Relaxed structures from a DFT study of the reaction MoO2Cl2 → MoOCl2* + O* (dissociative adsorption) on bare Co(0001)

They can include metastable forms and reference structures, such as a clean host or a free molecule. Learned potentials proposed many of the starting structures, and made any amorphous part.

A slab (Cl2Co64MoO2, net moment 114.8 μB), relaxed in r2SCAN+rVV10 with the first 32 atoms held:
69
Lattice="9.8533 0 0 -4.9267 8.5332 0 0 0 22.5" pbc="T T F"
Co 0 1.422 6
Co 2.463 1.422 6
Co 4.927 1.422 6
Co 7.39 1.422 6
Co -1.232 3.555 6
Co 1.232 3.555 6
Co 3.695 3.555 6
Co 6.158 3.555 6
Co -2.463 5.689 6
Co 0 5.689 6
Co 2.463 5.689 6
Co 4.927 5.689 6
Co -3.695 7.822 6
Co -1.232 7.822 6
Co 1.232 7.822 6
Co 3.695 7.822 6
Co 1.232 0.711 8.001
Co 3.695 0.711 8.001
Co 6.158 0.711 8.001
Co 8.622 0.711 8.001
Co 0 2.844 8.001
Co 2.463 2.844 8.001
Co 4.927 2.844 8.001
Co 7.39 2.844 8.001
Co -1.232 4.978 8.001
Co 1.232 4.978 8.001
Co 3.695 4.978 8.001
Co 6.158 4.978 8.001
Co -2.463 7.111 8.001
Co 0 7.111 8.001
Co 2.463 7.111 8.001
Co 4.927 7.111 8.001
Co 7.374 1.429 10.038
Co -1.243 3.556 10.032
Co -2.48 5.676 10.041
Co -0.014 5.703 10.039
Co 2.455 5.691 10.037
Co 0.004 1.424 10.061
Co 4.906 1.417 10.108
Co 3.688 3.549 10.062
Co 1.236 3.555 10.054
Co 6.133 3.562 10.072
Co 4.933 5.695 10.074
Co -1.228 7.848 10.053
Co 1.228 7.825 10.052
Co 3.696 7.817 10.051
Co -3.714 7.857 10.086
Co 2.456 1.412 10.151
Co 8.591 0.703 11.945
Co -1.204 4.965 11.945
Co 3.666 5.005 11.935
Co -2.421 7.119 11.928
Co 6.174 0.693 11.979
Co 4.928 2.844 12.026
Co -0.015 2.881 11.951
Co 2.463 2.884 12.041
Co 7.376 2.85 11.958
Co 1.221 4.997 11.957
Co 0.009 7.117 11.992
Co 2.47 7.111 11.97
Co 4.923 7.078 12.042
Co 1.12 0.798 12.126
Co 6.163 4.966 12.067
Co 3.667 0.658 12.245
O -3.508 6.453 13.519
Cl 3.755 2.301 13.939
O 1.011 0.727 14.133
Mo -2.692 8.016 14.117
Cl -1.18 7.721 15.785

A slab (Cl2Co64MoO2, net moment 114.9 μB), relaxed in r2SCAN+rVV10 with the first 32 atoms held:
69
Lattice="9.8533 0 0 -4.9267 8.5332 0 0 0 22.5" pbc="T T F"
Co 0 1.422 6
Co 2.463 1.422 6
Co 4.927 1.422 6
Co 7.39 1.422 6
Co -1.232 3.555 6
Co 1.232 3.555 6
Co 3.695 3.555 6
Co 6.158 3.555 6
Co -2.463 5.689 6
Co 0 5.689 6
Co 2.463 5.689 6
Co 4.927 5.689 6
Co -3.695 7.822 6
Co -1.232 7.822 6
Co 1.232 7.822 6
Co 3.695 7.822 6
Co 1.232 0.711 8.001
Co 3.695 0.711 8.001
Co 6.158 0.711 8.001
Co 8.622 0.711 8.001
Co 0 2.844 8.001
Co 2.463 2.844 8.001
Co 4.927 2.844 8.001
Co 7.39 2.844 8.001
Co -1.232 4.978 8.001
Co 1.232 4.978 8.001
Co 3.695 4.978 8.001
Co 6.158 4.978 8.001
Co -2.463 7.111 8.001
Co 0 7.111 8.001
Co 2.463 7.111 8.001
Co 4.927 7.111 8.001
Co 4.926 1.431 10.05
Co 7.396 1.423 10.041
Co 6.154 3.556 10.036
Co -2.456 5.668 10.041
Co 2.459 5.689 10.036
Co 4.928 5.702 10.041
Co 0.009 1.415 10.112
Co 2.454 1.41 10.128
Co 1.226 3.55 10.069
Co -1.217 3.562 10.068
Co 3.677 3.551 10.06
Co -0.018 5.693 10.087
Co -3.708 7.847 10.051
Co -1.219 7.849 10.067
Co 1.219 7.816 10.056
Co 3.689 7.821 10.055
Co 1.252 5.002 11.942
Co 6.116 4.962 11.944
Co -2.51 7.116 11.915
Co 6.177 0.698 11.955
Co 8.597 0.69 11.978
Co 3.777 0.779 12.031
Co -0.014 2.845 12.03
Co 2.444 2.875 12.044
Co 4.926 2.877 11.965
Co 7.397 2.853 11.952
Co 3.693 4.993 11.961
Co 2.448 7.106 11.971
Co 4.916 7.118 12.003
Co -1.256 4.968 12.082
Co -0.011 7.086 12.062
Co 1.279 0.661 12.23
O -1.405 6.442 13.48
Cl 1.119 2.231 13.958
Mo -2.335 7.941 14.162
Cl 4.283 1.002 14.494
O -3.563 7.606 15.26

A slab (Cl2Co64MoO2, net moment 114.6 μB), relaxed in r2SCAN+rVV10 with the first 32 atoms held:
69
Lattice="9.8533 0 0 -4.9267 8.5332 0 0 0 22.5" pbc="T T F"
Co 0 1.422 6
Co 2.463 1.422 6
Co 4.927 1.422 6
Co 7.39 1.422 6
Co -1.232 3.555 6
Co 1.232 3.555 6
Co 3.695 3.555 6
Co 6.158 3.555 6
Co -2.463 5.689 6
Co 0 5.689 6
Co 2.463 5.689 6
Co 4.927 5.689 6
Co -3.695 7.822 6
Co -1.232 7.822 6
Co 1.232 7.822 6
Co 3.695 7.822 6
Co 1.232 0.711 8.001
Co 3.695 0.711 8.001
Co 6.158 0.711 8.001
Co 8.622 0.711 8.001
Co 0 2.844 8.001
Co 2.463 2.844 8.001
Co 4.927 2.844 8.001
Co 7.39 2.844 8.001
Co -1.232 4.978 8.001
Co 1.232 4.978 8.001
Co 3.695 4.978 8.001
Co 6.158 4.978 8.001
Co -2.463 7.111 8.001
Co 0 7.111 8.001
Co 2.463 7.111 8.001
Co 4.927 7.111 8.001
Co 1.232 3.555 10.048
Co -2.464 5.668 10.042
Co 2.457 5.692 10.041
Co -3.712 7.841 10.011
Co 3.686 7.83 10.041
Co 0.002 1.432 10.054
Co 2.478 1.41 10.086
Co 4.916 1.426 10.114
Co 7.374 1.428 10.053
Co -1.238 3.563 10.066
Co 3.693 3.55 10.051
Co 6.145 3.564 10.088
Co -0.017 5.695 10.084
Co 4.942 5.691 10.068
Co -1.213 7.836 10.089
Co 1.225 7.837 10.069
Co -2.528 7.134 11.905
Co 4.889 7.135 11.948
Co 1.23 0.708 11.989
Co 6.178 0.73 12.033
Co 8.624 0.729 11.96
Co -0.002 2.845 11.974
Co 2.448 2.841 11.966
Co 7.402 2.838 11.963
Co 4.906 2.89 12.04
Co -1.235 4.971 12.047
Co 1.246 4.961 11.962
Co 3.691 4.981 11.951
Co 0.086 7.082 12.031
Co 2.488 7.111 11.963
Co 6.115 4.982 12.083
Co 3.643 0.65 12.2
O -2.493 5.857 13.449
Cl 4.948 1.541 13.935
Mo -1.74 7.464 14.142
Cl 0.479 6.77 14.5
O -2.701 8.334 15.21

A slab (Cl2Co64MoO2, net moment 114.7 μB), relaxed in r2SCAN+rVV10 with the first 32 atoms held:
69
Lattice="9.8533 0 0 -4.9267 8.5332 0 0 0 22.5" pbc="T T F"
Co 0 1.422 6
Co 2.463 1.422 6
Co 4.927 1.422 6
Co 7.39 1.422 6
Co -1.232 3.556 6
Co 1.232 3.556 6
Co 3.695 3.556 6
Co 6.158 3.556 6
Co -2.463 5.689 6
Co 0 5.689 6
Co 2.463 5.689 6
Co 4.927 5.689 6
Co -3.695 7.822 6
Co -1.232 7.822 6
Co 1.232 7.822 6
Co 3.695 7.822 6
Co 1.232 0.711 8.001
Co 3.695 0.711 8.001
Co 6.158 0.711 8.001
Co 8.622 0.711 8.001
Co 0 2.844 8.001
Co 2.463 2.844 8.001
Co 4.927 2.844 8.001
Co 7.39 2.844 8.001
Co -1.232 4.978 8.001
Co 1.232 4.978 8.001
Co 3.695 4.978 8.001
Co 6.158 4.978 8.001
Co -2.463 7.111 8.001
Co 0 7.111 8.001
Co 2.463 7.111 8.001
Co 4.927 7.111 8.001
Co 0.035 1.447 10.031
Co 7.337 1.452 10.007
Co 3.686 3.558 10.033
Co 0.002 5.687 10.036
Co 4.931 5.68 10.038
Co 3.675 7.781 10.045
Co 2.472 1.422 10.062
Co 4.925 1.41 10.066
Co -1.227 3.53 10.1
Co 1.215 3.559 10.086
Co 6.163 3.562 10.063
Co -2.46 5.7 10.069
Co 2.454 5.708 10.089
Co -3.691 7.827 10.063
Co -1.238 7.815 10.068
Co 1.257 7.827 10.113
Co 8.577 0.762 11.772
Co 1.245 0.712 12.02
Co 3.708 0.709 11.966
Co 2.464 2.851 11.973
Co 4.896 2.864 11.953
Co -1.227 4.964 11.969
Co 1.222 4.998 11.979
Co 3.695 4.977 11.959
Co 6.163 4.966 11.956
Co 0.021 7.113 11.97
Co 4.947 7.086 11.978
Co 6.113 0.727 12.085
Co 7.36 2.867 12.072
Co -2.432 7.096 12.059
Co 0.023 2.832 12.153
Co 2.489 7.093 12.279
O -4.03 7.94 13.555
Mo 9.062 0.178 13.902
Cl 6.853 1.706 14.112
O 3.012 7.386 14.201
Cl 0.222 2.301 14.575

A slab (Cl2Co64MoO2, net moment 114.6 μB), relaxed in r2SCAN+rVV10 with the first 32 atoms held:
69
Lattice="9.8533 0 0 -4.9267 8.5332 0 0 0 22.5" pbc="T T F"
Co 0 1.422 6
Co 2.463 1.422 6
Co 4.927 1.422 6
Co 7.39 1.422 6
Co -1.232 3.555 6
Co 1.232 3.555 6
Co 3.695 3.555 6
Co 6.158 3.555 6
Co -2.463 5.689 6
Co 0 5.689 6
Co 2.463 5.689 6
Co 4.927 5.689 6
Co -3.695 7.822 6
Co -1.232 7.822 6
Co 1.232 7.822 6
Co 3.695 7.822 6
Co 1.232 0.711 8.001
Co 3.695 0.711 8.001
Co 6.158 0.711 8.001
Co 8.622 0.711 8.001
Co 0 2.844 8.001
Co 2.463 2.844 8.001
Co 4.927 2.844 8.001
Co 7.39 2.844 8.001
Co -1.232 4.978 8.001
Co 1.232 4.978 8.001
Co 3.695 4.978 8.001
Co 6.158 4.978 8.001
Co -2.463 7.111 8.001
Co 0 7.111 8.001
Co 2.463 7.111 8.001
Co 4.927 7.111 8.001
Co 7.38 1.415 10.046
Co -1.249 3.554 10.024
Co 1.209 3.569 10.016
Co 3.697 3.563 10.045
Co -0.014 5.697 10.026
Co -1.263 7.799 10.015
Co 1.222 7.827 10.04
Co 3.706 7.818 10.048
Co 0.012 1.418 10.067
Co 2.445 1.428 10.081
Co 4.921 1.437 10.05
Co 6.145 3.572 10.064
Co -2.492 5.697 10.091
Co 2.469 5.678 10.051
Co 4.922 5.691 10.124
Co -3.697 7.847 10.149
Co -0.017 2.864 11.94
Co -1.214 4.961 11.94
Co 1.197 5.023 11.941
Co 3.727 0.621 11.958
Co 6.156 0.711 11.988
Co 8.611 0.716 11.954
Co 4.967 2.833 12.032
Co 7.388 2.836 11.957
Co 2.384 2.927 11.963
Co 0.012 7.11 11.961
Co 2.455 7.117 11.953
Co 6.187 4.931 12.118
Co 3.645 4.992 12.052
Co -2.412 7.115 12.121
Co 4.871 7.118 12.115
Co 1.213 0.788 12.156
O 6.142 6.393 13.246
O 3.676 3.364 13.462
Mo 3.269 1.592 13.918
Cl 1.137 0.901 14.556
Cl 4.664 0.918 15.587

A slab (Cl2Co64MoO2, net moment 115 μB), relaxed in r2SCAN+rVV10 with the first 32 atoms held:
69
Lattice="9.8533 0 0 -4.9267 8.5332 0 0 0 22.5" pbc="T T F"
Co 0 1.422 6
Co 2.463 1.422 6
Co 4.927 1.422 6
Co 7.39 1.422 6
Co -1.232 3.555 6
Co 1.232 3.555 6
Co 3.695 3.555 6
Co 6.158 3.555 6
Co -2.463 5.689 6
Co 0 5.689 6
Co 2.463 5.689 6
Co 4.927 5.689 6
Co -3.695 7.822 6
Co -1.232 7.822 6
Co 1.232 7.822 6
Co 3.695 7.822 6
Co 1.232 0.711 8.001
Co 3.695 0.711 8.001
Co 6.158 0.711 8.001
Co 8.622 0.711 8.001
Co 0 2.844 8.001
Co 2.463 2.844 8.001
Co 4.927 2.844 8.001
Co 7.39 2.844 8.001
Co -1.232 4.978 8.001
Co 1.232 4.978 8.001
Co 3.695 4.978 8.001
Co 6.158 4.978 8.001
Co -2.463 7.111 8.001
Co 0 7.111 8.001
Co 2.463 7.111 8.001
Co 4.927 7.111 8.001
Co 2.45 1.409 10.036
Co 7.385 1.422 10.044
Co -1.235 3.55 10.044
Co 1.194 3.562 10.035
Co -0.004 5.695 10.037
Co 2.462 5.686 10.02
Co -1.255 7.791 10.026
Co 1.22 7.834 10.042
Co 3.705 7.814 10.048
Co 0.001 1.435 10.088
Co 4.927 1.456 10.064
Co 3.704 3.543 10.053
Co 6.135 3.567 10.099
Co -2.484 5.689 10.086
Co 4.938 5.702 10.091
Co -3.696 7.831 10.126
Co 3.726 0.641 11.932
Co 2.444 2.881 11.912
Co -1.205 4.955 11.938
Co 1.238 4.998 11.945
Co 3.658 4.966 11.932
Co 2.447 7.106 11.95
Co 6.147 0.704 11.978
Co 8.585 0.696 11.956
Co 1.226 0.76 12.045
Co 7.407 2.842 11.961
Co 0.01 7.1 11.969
Co 0.012 2.846 12.089
Co 6.174 4.955 12.133
Co -2.414 7.132 12.141
Co 4.866 7.133 12.119
Co 4.945 2.859 12.171
O 6.13 6.432 13.26
Mo 3.356 1.641 13.968
Cl 0.865 1.799 14.192
O 4.644 2.803 14.164
Cl -1.62 8.518 15.543

A slab (Cl2Co64MoO2, net moment 114.3 μB), relaxed in r2SCAN+rVV10 with the first 32 atoms held:
69
Lattice="9.8533 0 0 -4.9267 8.5332 0 0 0 22.5" pbc="T T F"
Co 0 1.422 6
Co 2.463 1.422 6
Co 4.927 1.422 6
Co 7.39 1.422 6
Co -1.232 3.555 6
Co 1.232 3.555 6
Co 3.695 3.555 6
Co 6.158 3.555 6
Co -2.463 5.689 6
Co 0 5.689 6
Co 2.463 5.689 6
Co 4.927 5.689 6
Co -3.695 7.822 6
Co -1.232 7.822 6
Co 1.232 7.822 6
Co 3.695 7.822 6
Co 1.232 0.711 8.001
Co 3.695 0.711 8.001
Co 6.158 0.711 8.001
Co 8.622 0.711 8.001
Co 0 2.844 8.001
Co 2.463 2.844 8.001
Co 4.927 2.844 8.001
Co 7.39 2.844 8.001
Co -1.232 4.978 8.001
Co 1.232 4.978 8.001
Co 3.695 4.978 8.001
Co 6.158 4.978 8.001
Co -2.463 7.111 8.001
Co 0 7.111 8.001
Co 2.463 7.111 8.001
Co 4.927 7.111 8.001
Co -1.235 3.558 10.047
Co 1.223 3.555 10.045
Co -3.667 7.83 10.019
Co 3.665 7.836 10.017
Co -0.007 1.415 10.052
Co 2.466 1.42 10.064
Co 4.918 1.414 10.051
Co 7.383 1.423 10.055
Co 3.689 3.564 10.068
Co 6.16 3.569 10.072
Co -2.483 5.698 10.1
Co -0.007 5.694 10.054
Co 2.475 5.689 10.075
Co 4.922 5.662 10.07
Co -1.235 7.821 10.096
Co 1.219 7.813 10.08
Co 4.927 7.15 11.867
Co 1.199 0.728 11.973
Co 6.187 0.727 11.968
Co 8.62 0.699 12.003
Co 0.004 2.834 11.961
Co 2.444 2.833 11.958
Co 4.926 2.847 11.952
Co 7.393 2.832 11.968
Co -1.219 4.94 11.958
Co 1.23 4.972 11.96
Co 2.488 7.122 12.006
Co 3.706 0.765 12.064
Co 3.658 4.956 12.072
Co 6.174 4.957 12.09
Co -2.527 7.115 12.118
Co 0.036 7.081 12.063
O -1.191 7.841 13.211
Mo 4.825 6.781 14.091
Cl 3.124 5.157 14.448
Cl 6.531 5.178 14.494
O 4.783 8.224 14.951

A slab (Cl2Co64MoO2, net moment 114.7 μB), relaxed in r2SCAN+rVV10 with the first 32 atoms held:
69
Lattice="9.8533 0 0 -4.9267 8.5332 0 0 0 22.5" pbc="T T F"
Co 0 1.422 6
Co 2.463 1.422 6
Co 4.927 1.422 6
Co 7.39 1.422 6
Co -1.232 3.556 6
Co 1.232 3.556 6
Co 3.695 3.556 6
Co 6.158 3.556 6
Co -2.463 5.689 6
Co 0 5.689 6
Co 2.463 5.689 6
Co 4.927 5.689 6
Co -3.695 7.822 6
Co -1.232 7.822 6
Co 1.232 7.822 6
Co 3.695 7.822 6
Co 1.232 0.711 8.001
Co 3.695 0.711 8.001
Co 6.158 0.711 8.001
Co 8.622 0.711 8.001
Co 0 2.844 8.001
Co 2.463 2.844 8.001
Co 4.927 2.844 8.001
Co 7.39 2.844 8.001
Co -1.232 4.978 8.001
Co 1.232 4.978 8.001
Co 3.695 4.978 8.001
Co 6.158 4.978 8.001
Co -2.463 7.111 8.001
Co 0 7.111 8.001
Co 2.463 7.111 8.001
Co 4.927 7.111 8.001
Co 2.468 1.419 10.048
Co 4.928 1.426 10.041
Co 7.388 1.412 10.037
Co -1.204 3.521 10.045
Co 3.698 3.556 10.037
Co 6.165 3.562 10.046
Co -2.488 5.719 10.006
Co 2.462 5.687 10.041
Co 0.014 1.437 10.113
Co 1.211 3.564 10.093
Co 0.002 5.705 10.092
Co 4.925 5.703 10.06
Co -3.698 7.836 10.077
Co -1.233 7.809 10.083
Co 1.208 7.814 10.075
Co 3.702 7.828 10.057
Co 2.469 2.856 11.948
Co -1.342 4.927 11.889
Co 3.703 4.965 11.948
Co 2.484 7.125 11.946
Co 3.741 0.711 11.957
Co 6.151 0.708 11.961
Co 8.583 0.734 11.967
Co 4.915 2.844 11.967
Co 7.359 2.823 11.967
Co 6.134 4.944 11.966
Co 1.299 4.999 12.049
Co 1.266 0.761 12.056
Co -2.397 7.08 12.076
Co 4.896 7.096 12.059
Co -0.008 2.88 12.202
Co 0.021 7.102 12.161
O -3.694 7.832 13.191
O 0.766 6.072 13.733
Mo -0.573 4.886 13.959
Cl -0.048 2.676 14.563
Cl -2.219 5.343 15.458
